Gd2NiAl4Si2 (I4/mmm)

Gd2NiAl4Si2 was modelled from Y2NiAl4Si2 (I4/mmm; itself a constructed crystal) by replacing Y by Gd.

We optimised the atoms and lattice with plane-wave PBEsol in VASP, keeping the symmetry. For comparison we relaxed it with the machine-learned potential MACE-MPA-0.

Computing times, on virtual CPUs of a shared Intel Xeon server
Method | k-points | One run
PBEsol (VASP) | 8×8×8 | not given
MACE-MPA-0 | n/a | under 1 s on 1 CPU
PBEsol+DMFT (w2dynamics) | 8×8×8 | 8.9 min on 8 CPUs
One run is the wall time to compute the 9-atom cell from scratch, at fixed geometry with those k-points, plus any analysis of its bands, orbitals and charges, which differs between methods. DMFT's k-points and times are for primitive cells, which can have fewer atoms, and one run covers its bands and all the iterations of its loop.

PBEsol: Without U the 4f levels lie too near the Fermi level. The density of states is a broadened average over interpolated bands, and can be 20% or more from the value at the Fermi level itself. Bulk Gd2NiAl4Si2 was computed with parallel spins. At its relaxed geometry under PBEsol, one antiparallel start ends within 15 meV per magnetic atom, so the true order is left open.

The crystal is tetragonal (I4/mmm). Its primitive cell in POSCAR format:
Gd2NiAl4Si2
1.0
0 -4.0901 0
-4.0901 0 0
2.045 -2.045 -9.5815
Al Si Ni Gd
4 2 1 2
Direct
0.5683 0.9317 0.8633
0.4317 0.0683 0.1367
0.0683 0.4317 0.8633
0.9317 0.5683 0.1367
0.3401 0.6599 0.3199
0.6599 0.3401 0.6801
0 0 0
0.1865 0.8135 0.6269
0.8135 0.1865 0.3731

Property | PBEsol | MACE-MPA-0
Formation energy (eV/atom) | −0.654 | −0.617
Spin moment per atom (μB) | 1.56 | n/a
Volume per atom (Å³) | 17.81 | 18.37
Bulk modulus (GPa) | n/a | 95
Density of states at E_F (states/eV per atom) | 0.40 | n/a

It has no band gap in PBEsol. Dynamical mean-field theory (PBEsol+DMFT in w2dynamics; U = 8.5 eV and J = 0.93 eV on Ni d; no 4f states) describes the paramagnet at 600 K. Such results depend on U and J. The paramagnet is a Fermi liquid. It has a mass enhancement of 1.0 and no large unscreened d moment.

At 0 K, MACE-MPA-0 finds no imaginary vibration in a supercell of 36 atoms.